Relaxed structures from a DFT study of the reaction H(g) + CH3* → CH2* + H2(g) (abstraction by a radical) at a surface Si atom at a step's edge on otherwise H-covered 4H-SiC(000-1) with bilayer steps

They can include metastable forms and reference structures, such as a clean host or a free molecule. Learned potentials proposed many of the starting structures, and made any amorphous part.

A slab (C81H74Si80), relaxed in r2SCAN+rVV10 with the first 96 atoms held:
235
Lattice="12.2996 0 0 0 21.3035 0 0 0 22.5" pbc="T T F"
H 0 0 6
H 3.075 0 6
H 6.15 0 6
H 9.225 0 6
H 1.537 2.663 6
H 4.612 2.663 6
H 7.687 2.663 6
H 10.762 2.663 6
H 0 5.326 6
H 3.075 5.326 6
H 6.15 5.326 6
H 9.225 5.326 6
H 1.537 7.989 6
H 4.612 7.989 6
H 7.687 7.989 6
H 10.762 7.989 6
H 0 10.652 6
H 3.075 10.652 6
H 6.15 10.652 6
H 9.225 10.652 6
H 1.537 13.315 6
H 4.612 13.315 6
H 7.687 13.315 6
H 10.762 13.315 6
H 0 15.978 6
H 3.075 15.978 6
H 6.15 15.978 6
H 9.225 15.978 6
H 1.537 18.641 6
H 4.612 18.641 6
H 7.687 18.641 6
H 10.762 18.641 6
Si 0 0 7.49
Si 3.075 0 7.49
Si 6.15 0 7.49
Si 9.225 0 7.49
Si 1.537 2.663 7.49
Si 4.612 2.663 7.49
Si 7.687 2.663 7.49
Si 10.762 2.663 7.49
Si 0 5.326 7.49
Si 3.075 5.326 7.49
Si 6.15 5.326 7.49
Si 9.225 5.326 7.49
Si 1.537 7.989 7.49
Si 4.612 7.989 7.49
Si 7.687 7.989 7.49
Si 10.762 7.989 7.49
Si 0 10.652 7.49
Si 3.075 10.652 7.49
Si 6.15 10.652 7.49
Si 9.225 10.652 7.49
Si 1.537 13.315 7.49
Si 4.612 13.315 7.49
Si 7.687 13.315 7.49
Si 10.762 13.315 7.49
Si 0 15.978 7.49
Si 3.075 15.978 7.49
Si 6.15 15.978 7.49
Si 9.225 15.978 7.49
Si 1.537 18.641 7.49
Si 4.612 18.641 7.49
Si 7.687 18.641 7.49
Si 10.762 18.641 7.49
C 0 1.775 8.117
C 3.075 1.775 8.117
C 6.15 1.775 8.117
C 9.225 1.775 8.117
C 1.537 4.438 8.117
C 4.612 4.438 8.117
C 7.687 4.438 8.117
C 10.762 4.438 8.117
C 0 7.101 8.117
C 3.075 7.101 8.117
C 6.15 7.101 8.117
C 9.225 7.101 8.117
C 1.537 9.764 8.117
C 4.612 9.764 8.117
C 7.687 9.764 8.117
C 10.762 9.764 8.117
C 0 12.427 8.117
C 3.075 12.427 8.117
C 6.15 12.427 8.117
C 9.225 12.427 8.117
C 1.537 15.09 8.117
C 4.612 15.09 8.117
C 7.687 15.09 8.117
C 10.762 15.09 8.117
C 0 17.753 8.117
C 3.075 17.753 8.117
C 6.15 17.753 8.117
C 9.225 17.753 8.117
C 1.537 20.416 8.117
C 4.612 20.416 8.117
C 7.687 20.416 8.117
C 10.762 20.416 8.117
Si 0 1.779 10.002
Si 3.074 1.778 10.002
Si 6.15 1.779 10.002
Si 9.225 1.778 10.002
Si 1.537 4.441 9.998
Si 4.611 4.438 9.995
Si 7.689 4.438 9.995
Si 10.762 4.441 9.998
Si 0 7.105 10
Si 3.073 7.105 9.997
Si 6.15 7.101 10.003
Si 9.227 7.105 9.997
Si 1.537 9.762 9.999
Si 4.617 9.755 10.009
Si 7.683 9.755 10.009
Si 10.762 9.762 9.999
Si 0 12.424 9.998
Si 3.076 12.422 9.998
Si 6.15 12.423 9.998
Si 9.224 12.422 9.998
Si 1.538 15.09 10.008
Si 4.613 15.09 10.008
Si 7.687 15.089 10.008
Si 10.762 15.09 10.008
Si 0 17.747 10.013
Si 3.075 17.747 10.014
Si 6.15 17.747 10.014
Si 9.225 17.747 10.013
Si 1.537 20.422 9.986
Si 4.613 20.422 9.986
Si 7.687 20.422 9.986
Si 10.762 20.422 9.986
C 1.537 0.889 10.591
C 4.612 0.889 10.591
C 7.687 0.889 10.591
C 10.763 0.889 10.591
C 0 3.555 10.591
C 3.074 3.554 10.591
C 6.15 3.555 10.59
C 9.225 3.553 10.591
C 1.537 6.216 10.583
C 4.608 6.212 10.572
C 7.692 6.212 10.572
C 10.763 6.216 10.583
C 0 8.875 10.632
C 3.073 8.874 10.632
C 9.226 8.875 10.632
C 1.538 11.535 10.63
C 4.614 11.533 10.629
C 7.686 11.533 10.629
C 10.762 11.535 10.629
C 0 14.196 10.628
C 3.075 14.196 10.628
C 6.15 14.196 10.628
C 9.224 14.196 10.628
C 0 19.537 10.567
C 3.075 19.537 10.567
C 6.15 19.537 10.567
C 9.225 19.538 10.567
C 6.15 8.857 10.667
C 1.537 16.868 10.663
C 4.613 16.868 10.663
C 7.687 16.868 10.664
C 10.762 16.868 10.663
H 1.537 0.883 11.692
H 4.612 0.883 11.692
H 7.687 0.883 11.692
H 10.763 0.883 11.692
H 0 3.558 11.693
H 3.076 3.557 11.692
H 6.15 3.56 11.692
H 9.224 3.557 11.692
H 1.537 6.202 11.682
H 4.59 6.189 11.667
H 7.708 6.189 11.668
H 10.762 6.202 11.682
H 0 19.584 11.661
H 3.075 19.585 11.661
H 6.15 19.585 11.661
H 9.225 19.584 11.661
Si 0 8.875 12.513
Si 3.071 8.88 12.512
Si 9.228 8.881 12.512
Si 1.537 11.524 12.52
Si 4.611 11.524 12.519
Si 7.689 11.524 12.518
Si 10.763 11.524 12.52
Si 0 14.18 12.516
Si 3.074 14.179 12.516
Si 6.15 14.178 12.517
Si 9.225 14.18 12.516
Si 6.15 8.855 12.572
Si 1.537 16.848 12.564
Si 4.613 16.847 12.564
Si 7.687 16.847 12.564
Si 10.762 16.848 12.564
H 0 7.474 13.042
H 3.056 7.479 13.037
H 9.245 7.479 13.037
C 1.535 9.745 13.121
C 10.765 9.746 13.12
C 4.604 9.753 13.123
C 7.696 9.753 13.123
C 0 12.405 13.116
C 3.074 12.406 13.115
C 6.15 12.404 13.116
C 9.226 12.406 13.115
C 1.537 15.057 13.114
C 4.612 15.055 13.115
C 7.687 15.055 13.115
C 10.762 15.056 13.114
C 0 17.607 13.312
C 3.075 17.606 13.312
C 6.15 17.606 13.312
C 9.225 17.606 13.312
H 0 18.698 13.3
H 3.076 18.696 13.299
H 6.149 18.696 13.299
H 9.224 18.697 13.3
H 5.272 6.623 13.437
H 7.043 6.636 13.449
C 6.152 7.25 13.568
H 1.536 9.747 14.22
H 10.764 9.746 14.22
H 4.583 9.765 14.223
H 7.716 9.765 14.223
H 0 12.412 14.216
H 3.076 12.412 14.216
H 6.15 12.41 14.217
H 9.224 12.412 14.216
H 1.537 15.044 14.215
H 4.612 15.042 14.216
H 7.688 15.043 14.216
H 10.762 15.043 14.215
H 0 17.306 14.369
H 3.074 17.306 14.369
H 6.149 17.307 14.369
H 9.225 17.306 14.369
H 6.142 7.59 14.611

A slab (C81H75Si80, net moment 1 μB), relaxed in r2SCAN+rVV10 with the first 96 atoms held:
236
Lattice="12.2996 0 0 0 21.3035 0 0 0 22.5" pbc="T T F"
H 0 0 6
H 3.075 0 6
H 6.15 0 6
H 9.225 0 6
H 1.537 2.663 6
H 4.612 2.663 6
H 7.687 2.663 6
H 10.762 2.663 6
H 0 5.326 6
H 3.075 5.326 6
H 6.15 5.326 6
H 9.225 5.326 6
H 1.537 7.989 6
H 4.612 7.989 6
H 7.687 7.989 6
H 10.762 7.989 6
H 0 10.652 6
H 3.075 10.652 6
H 6.15 10.652 6
H 9.225 10.652 6
H 1.537 13.315 6
H 4.612 13.315 6
H 7.687 13.315 6
H 10.762 13.315 6
H 0 15.978 6
H 3.075 15.978 6
H 6.15 15.978 6
H 9.225 15.978 6
H 1.537 18.641 6
H 4.612 18.641 6
H 7.687 18.641 6
H 10.762 18.641 6
Si 0 0 7.49
Si 3.075 0 7.49
Si 6.15 0 7.49
Si 9.225 0 7.49
Si 1.537 2.663 7.49
Si 4.612 2.663 7.49
Si 7.687 2.663 7.49
Si 10.762 2.663 7.49
Si 0 5.326 7.49
Si 3.075 5.326 7.49
Si 6.15 5.326 7.49
Si 9.225 5.326 7.49
Si 1.537 7.989 7.49
Si 4.612 7.989 7.49
Si 7.687 7.989 7.49
Si 10.762 7.989 7.49
Si 0 10.652 7.49
Si 3.075 10.652 7.49
Si 6.15 10.652 7.49
Si 9.225 10.652 7.49
Si 1.537 13.315 7.49
Si 4.612 13.315 7.49
Si 7.687 13.315 7.49
Si 10.762 13.315 7.49
Si 0 15.978 7.49
Si 3.075 15.978 7.49
Si 6.15 15.978 7.49
Si 9.225 15.978 7.49
Si 1.537 18.641 7.49
Si 4.612 18.641 7.49
Si 7.687 18.641 7.49
Si 10.762 18.641 7.49
C 0 1.775 8.117
C 3.075 1.775 8.117
C 6.15 1.775 8.117
C 9.225 1.775 8.117
C 1.537 4.438 8.117
C 4.612 4.438 8.117
C 7.687 4.438 8.117
C 10.762 4.438 8.117
C 0 7.101 8.117
C 3.075 7.101 8.117
C 6.15 7.101 8.117
C 9.225 7.101 8.117
C 1.537 9.764 8.117
C 4.612 9.764 8.117
C 7.687 9.764 8.117
C 10.762 9.764 8.117
C 0 12.427 8.117
C 3.075 12.427 8.117
C 6.15 12.427 8.117
C 9.225 12.427 8.117
C 1.537 15.09 8.117
C 4.612 15.09 8.117
C 7.687 15.09 8.117
C 10.762 15.09 8.117
C 0 17.753 8.117
C 3.075 17.753 8.117
C 6.15 17.753 8.117
C 9.225 17.753 8.117
C 1.537 20.416 8.117
C 4.612 20.416 8.117
C 7.687 20.416 8.117
C 10.762 20.416 8.117
Si 0 1.78 10.002
Si 3.074 1.779 10.002
Si 6.15 1.779 10.002
Si 9.225 1.779 10.002
Si 1.538 4.442 10
Si 4.61 4.439 9.996
Si 7.689 4.438 9.995
Si 10.763 4.441 9.998
Si 0.001 7.104 10
Si 3.073 7.105 9.998
Si 6.15 7.1 10.003
Si 9.228 7.104 9.996
Si 1.535 9.764 9.998
Si 4.619 9.758 10.007
Si 7.683 9.755 10.009
Si 10.762 9.762 9.999
Si -0.001 12.424 9.999
Si 3.076 12.421 9.998
Si 6.15 12.423 9.998
Si 9.224 12.422 9.998
Si 1.538 15.089 10.008
Si 4.612 15.089 10.008
Si 7.687 15.09 10.008
Si 10.762 15.09 10.008
Si 0 17.747 10.013
Si 3.075 17.747 10.014
Si 6.15 17.747 10.014
Si 9.225 17.747 10.014
Si 1.537 20.422 9.986
Si 4.612 20.423 9.986
Si 7.687 20.423 9.986
Si 10.762 20.422 9.986
C 1.537 0.889 10.591
C 4.612 0.889 10.591
C 7.687 0.889 10.591
C 10.762 0.889 10.591
C 0 3.555 10.592
C 3.074 3.554 10.591
C 6.15 3.556 10.591
C 9.225 3.554 10.591
C 1.538 6.218 10.583
C 4.607 6.213 10.574
C 7.692 6.212 10.571
C 10.763 6.216 10.582
C 0 8.875 10.632
C 3.073 8.882 10.623
C 9.226 8.874 10.632
C 1.537 11.535 10.631
C 4.614 11.534 10.63
C 7.686 11.533 10.629
C 10.762 11.534 10.63
C 0 14.196 10.628
C 3.075 14.195 10.628
C 6.15 14.196 10.628
C 9.224 14.195 10.628
C 0 19.537 10.567
C 3.075 19.537 10.567
C 6.15 19.537 10.567
C 9.225 19.537 10.567
C 6.149 8.857 10.667
C 1.537 16.867 10.663
C 4.612 16.867 10.663
C 7.687 16.868 10.663
C 10.762 16.868 10.663
H 1.537 0.883 11.692
H 4.612 0.883 11.692
H 7.687 0.883 11.692
H 10.762 0.883 11.692
H 0 3.559 11.693
H 3.076 3.559 11.692
H 6.15 3.559 11.692
H 9.224 3.557 11.692
H 1.542 6.21 11.683
H 4.586 6.194 11.671
H 7.713 6.19 11.666
H 10.762 6.202 11.682
H 0 19.584 11.661
H 3.075 19.584 11.661
H 6.15 19.584 11.661
H 9.225 19.584 11.661
Si 3.073 8.887 12.502
Si 9.227 8.878 12.512
Si 12.295 8.869 12.513
Si 1.537 11.522 12.52
Si 4.61 11.525 12.517
Si 7.688 11.523 12.518
Si 10.762 11.522 12.52
Si 0 14.178 12.516
Si 3.074 14.178 12.516
Si 6.15 14.178 12.516
Si 9.225 14.179 12.516
Si 6.151 8.852 12.572
Si 1.537 16.847 12.564
Si 4.612 16.846 12.564
Si 7.687 16.847 12.564
Si 10.762 16.848 12.564
H 9.239 7.476 13.037
H 12.29 7.468 13.039
C 1.529 9.737 13.127
C 10.763 9.743 13.12
C 4.61 9.753 13.129
C 7.695 9.752 13.123
C -0.001 12.404 13.117
C 3.073 12.403 13.116
C 6.15 12.404 13.116
C 9.225 12.405 13.115
C 1.537 15.055 13.114
C 4.612 15.054 13.114
C 7.687 15.055 13.114
C 10.762 15.056 13.114
C 0 17.606 13.313
C 3.075 17.605 13.313
C 6.149 17.604 13.313
C 9.224 17.605 13.313
H 0 18.696 13.302
H 3.075 18.695 13.302
H 6.149 18.695 13.302
H 9.224 18.696 13.302
H 6.958 6.567 13.406
H 5.19 6.693 13.481
C 6.124 7.248 13.568
H 2.767 5.784 13.826
H 2.744 5.084 14.083
H 1.531 9.741 14.225
H 10.761 9.744 14.22
H 4.588 9.765 14.227
H 7.716 9.763 14.223
H -0.001 12.411 14.218
H 3.076 12.412 14.217
H 6.15 12.41 14.217
H 9.223 12.411 14.216
H 1.537 15.043 14.215
H 4.612 15.042 14.215
H 7.687 15.043 14.215
H 10.762 15.043 14.215
H 0 17.303 14.369
H 3.075 17.302 14.369
H 6.15 17.302 14.369
H 9.225 17.303 14.369
H 6.191 7.586 14.609

A slab (C81H73Si80, net moment 1 μB), relaxed in r2SCAN+rVV10 with the first 96 atoms held:
234
Lattice="12.2996 0 0 0 21.3035 0 0 0 22.5" pbc="T T F"
H 0 0 6
H 3.075 0 6
H 6.15 0 6
H 9.225 0 6
H 1.537 2.663 6
H 4.612 2.663 6
H 7.687 2.663 6
H 10.762 2.663 6
H 0 5.326 6
H 3.075 5.326 6
H 6.15 5.326 6
H 9.225 5.326 6
H 1.537 7.989 6
H 4.612 7.989 6
H 7.687 7.989 6
H 10.762 7.989 6
H 0 10.652 6
H 3.075 10.652 6
H 6.15 10.652 6
H 9.225 10.652 6
H 1.537 13.315 6
H 4.612 13.315 6
H 7.687 13.315 6
H 10.762 13.315 6
H 0 15.978 6
H 3.075 15.978 6
H 6.15 15.978 6
H 9.225 15.978 6
H 1.537 18.641 6
H 4.612 18.641 6
H 7.687 18.641 6
H 10.762 18.641 6
Si 0 0 7.49
Si 3.075 0 7.49
Si 6.15 0 7.49
Si 9.225 0 7.49
Si 1.537 2.663 7.49
Si 4.612 2.663 7.49
Si 7.687 2.663 7.49
Si 10.762 2.663 7.49
Si 0 5.326 7.49
Si 3.075 5.326 7.49
Si 6.15 5.326 7.49
Si 9.225 5.326 7.49
Si 1.537 7.989 7.49
Si 4.612 7.989 7.49
Si 7.687 7.989 7.49
Si 10.762 7.989 7.49
Si 0 10.652 7.49
Si 3.075 10.652 7.49
Si 6.15 10.652 7.49
Si 9.225 10.652 7.49
Si 1.537 13.315 7.49
Si 4.612 13.315 7.49
Si 7.687 13.315 7.49
Si 10.762 13.315 7.49
Si 0 15.978 7.49
Si 3.075 15.978 7.49
Si 6.15 15.978 7.49
Si 9.225 15.978 7.49
Si 1.537 18.641 7.49
Si 4.612 18.641 7.49
Si 7.687 18.641 7.49
Si 10.762 18.641 7.49
C 0 1.775 8.117
C 3.075 1.775 8.117
C 6.15 1.775 8.117
C 9.225 1.775 8.117
C 1.537 4.438 8.117
C 4.612 4.438 8.117
C 7.687 4.438 8.117
C 10.762 4.438 8.117
C 0 7.101 8.117
C 3.075 7.101 8.117
C 6.15 7.101 8.117
C 9.225 7.101 8.117
C 1.537 9.764 8.117
C 4.612 9.764 8.117
C 7.687 9.764 8.117
C 10.762 9.764 8.117
C 0 12.427 8.117
C 3.075 12.427 8.117
C 6.15 12.427 8.117
C 9.225 12.427 8.117
C 1.537 15.09 8.117
C 4.612 15.09 8.117
C 7.687 15.09 8.117
C 10.762 15.09 8.117
C 0 17.753 8.117
C 3.075 17.753 8.117
C 6.15 17.753 8.117
C 9.225 17.753 8.117
C 1.537 20.416 8.117
C 4.612 20.416 8.117
C 7.687 20.416 8.117
C 10.762 20.416 8.117
Si 0 1.779 10.002
Si 3.075 1.779 10.002
Si 6.15 1.779 10.002
Si 9.225 1.779 10.002
Si 1.537 4.441 9.998
Si 4.612 4.439 9.996
Si 7.688 4.439 9.996
Si 10.762 4.441 9.998
Si 0 7.104 10
Si 3.074 7.104 9.999
Si 6.15 7.102 10.003
Si 9.226 7.104 9.998
Si 1.537 9.762 9.999
Si 4.615 9.757 10.005
Si 7.684 9.758 10.006
Si 10.762 9.762 9.999
Si 0 12.423 9.998
Si 3.076 12.422 9.998
Si 6.15 12.422 9.998
Si 9.224 12.422 9.998
Si 1.538 15.089 10.008
Si 4.612 15.089 10.008
Si 7.687 15.089 10.008
Si 10.762 15.089 10.008
Si 0 17.747 10.014
Si 3.075 17.747 10.014
Si 6.15 17.747 10.014
Si 9.225 17.747 10.014
Si 1.537 20.422 9.986
Si 4.612 20.422 9.986
Si 7.687 20.422 9.986
Si 10.762 20.422 9.986
C 1.537 0.889 10.591
C 4.612 0.889 10.591
C 7.687 0.889 10.591
C 10.762 0.889 10.591
C 0 3.555 10.591
C 3.074 3.554 10.591
C 6.15 3.555 10.591
C 9.225 3.554 10.591
C 1.537 6.216 10.582
C 4.609 6.213 10.575
C 7.691 6.213 10.575
C 10.763 6.216 10.583
C 0 8.875 10.632
C 3.073 8.874 10.631
C 9.226 8.875 10.631
C 1.538 11.534 10.63
C 4.613 11.533 10.629
C 7.686 11.533 10.629
C 10.762 11.534 10.629
C 0 14.196 10.628
C 3.075 14.195 10.628
C 6.15 14.195 10.628
C 9.224 14.195 10.628
C 0 19.537 10.567
C 3.075 19.537 10.567
C 6.15 19.537 10.567
C 9.225 19.537 10.567
C 6.15 8.864 10.654
C 1.537 16.867 10.663
C 4.613 16.867 10.664
C 7.687 16.867 10.664
C 10.762 16.867 10.663
H 1.537 0.883 11.692
H 4.612 0.883 11.692
H 7.687 0.883 11.692
H 10.762 0.883 11.692
H 0 3.558 11.692
H 3.076 3.558 11.692
H 6.149 3.56 11.692
H 9.224 3.557 11.692
H 1.537 6.201 11.682
H 4.609 6.194 11.674
H 7.691 6.194 11.673
H 10.763 6.201 11.682
H 0 19.584 11.661
H 3.075 19.584 11.661
H 6.15 19.584 11.661
H 9.225 19.584 11.661
Si 0 8.873 12.512
Si 3.07 8.877 12.51
Si 9.229 8.877 12.51
Si 1.537 11.522 12.519
Si 4.612 11.52 12.518
Si 7.688 11.52 12.518
Si 10.763 11.522 12.519
Si 0 14.177 12.516
Si 3.075 14.177 12.516
Si 6.15 14.175 12.517
Si 9.225 14.177 12.516
Si 6.15 8.855 12.556
Si 1.537 16.846 12.564
Si 4.613 16.844 12.564
Si 7.687 16.845 12.564
Si 10.762 16.846 12.564
H 0 7.472 13.04
H 3.053 7.474 13.033
H 9.246 7.474 13.034
C 1.535 9.743 13.121
C 4.605 9.745 13.122
C 7.694 9.745 13.122
C 10.765 9.743 13.12
C 0 12.403 13.116
C 3.075 12.402 13.116
C 6.15 12.4 13.116
C 9.225 12.402 13.115
C 1.537 15.054 13.114
C 4.612 15.052 13.115
C 7.687 15.052 13.115
C 10.762 15.053 13.114
C 0 17.603 13.313
C 3.075 17.603 13.313
C 6.15 17.603 13.313
C 9.225 17.603 13.313
H 0 18.694 13.303
H 3.076 18.693 13.302
H 6.149 18.693 13.301
H 9.224 18.694 13.302
C 6.149 7.214 13.42
H 5.237 6.734 13.761
H 7.061 6.725 13.751
H 1.537 9.744 14.22
H 10.763 9.744 14.219
H 4.592 9.753 14.221
H 7.707 9.753 14.222
H 0 12.41 14.216
H 3.076 12.409 14.216
H 6.15 12.406 14.217
H 9.224 12.409 14.216
H 1.537 15.041 14.215
H 4.612 15.04 14.216
H 7.688 15.04 14.216
H 10.762 15.041 14.215
H 0 17.301 14.369
H 3.074 17.301 14.369
H 6.15 17.302 14.37
H 9.225 17.301 14.369
